Relaxed point defects in Sr4Ru4O11 (Pm)

Each is one defect in a periodic cell, named by the atoms that it adds and removes. Nearby atoms may have rearranged, and its site needn't be the most stable one. Unless it was free, the lattice is the bulk crystal's, which may come from another functional.

One O vacancy (O43Ru16Sr16, net moment 32.7 μB), relaxed in r2SCAN:
75
Lattice="-11.0994 0 0.0127 -5.5393 7.868 -5.5572 -22.1988 -15.7361 0.0254" pbc="T T T"
Sr -27.744 -7.868 -5.526
O -31.948 -6.01 -4.383
O -26.404 -6 -4.373
O -26.394 -1.866 -4.359
O -20.833 -1.743 -4.391
O -20.833 1.743 -4.391
O -15.295 1.866 -4.372
O -15.305 6 -4.386
O -9.749 6.01 -4.408
O -29.199 -9.628 -4.056
O -29.199 -6.108 -4.056
O -23.647 -6.057 -4.058
O -23.647 -1.81 -4.06
O -18.098 -1.695 -4.087
O -18.098 1.695 -4.087
O -12.548 1.81 -4.072
O -34.746 -9.679 -4.045
O -22.145 -3.928 -3.177
O -16.65 -3.931 -3.191
O -11.046 3.928 -3.19
O -5.551 3.931 -3.203
Sr -24.979 -7.868 -2.9
Sr -24.753 -3.96 -2.863
Sr -19.206 -3.935 -2.884
Sr -13.875 0 -2.874
Sr -8.107 3.935 -2.897
Sr -13.653 3.96 -2.875
Ru -33.187 -9.858 -2.816
Ru -27.648 -9.855 -2.822
Sr -30.531 -7.868 -2.806
Ru -27.648 -5.881 -2.822
Ru -22.088 -5.878 -2.829
Ru -22.099 -1.982 -2.814
Ru -16.542 -1.984 -2.823
Sr -8.347 0 -2.778
Ru -16.542 1.984 -2.823
Ru -11 1.982 -2.826
O -27.554 -7.868 -2.486
O -22.031 -7.868 -2.526
O -16.438 0 -2.466
O -10.991 0 -2.472
O -31.639 -13.464 -1.567
O -26.102 -13.397 -1.554
O -26.076 -10.061 -1.562
O -20.539 -10.142 -1.582
O -14.976 -5.675 -1.575
O -20.539 -5.594 -1.582
O -15.002 -2.339 -1.567
O -9.44 -2.272 -1.592
O -28.906 -13.503 -1.267
O -23.36 -13.466 -1.265
O -28.904 -10.085 -1.269
O -23.353 -9.994 -1.251
O -17.804 -5.651 -1.281
O -12.254 -5.742 -1.263
O -12.261 -2.27 -1.277
O -17.807 -2.233 -1.279
O -2.705 0 -0.384
O -19.381 -7.868 -0.286
O -8.249 0 -0.263
Ru -24.872 -13.745 -0.06
Sr -27.526 -11.779 -0.084
Sr -21.973 -11.777 -0.096
Ru -19.322 -9.906 -0.053
Ru -19.322 -5.83 -0.053
Sr -16.426 -3.957 -0.097
Sr -10.873 -3.959 -0.108
Ru -13.772 -1.991 -0.072
Ru -8.222 -2.032 -0.07
Ru -30.421 -13.704 -0.045
Ru -24.872 -9.825 -0.035
Sr -22.101 -7.868 -0.002
Sr -16.767 -7.868 -0.001
Ru -13.773 -5.911 -0.047
Sr -5.572 0 0.006
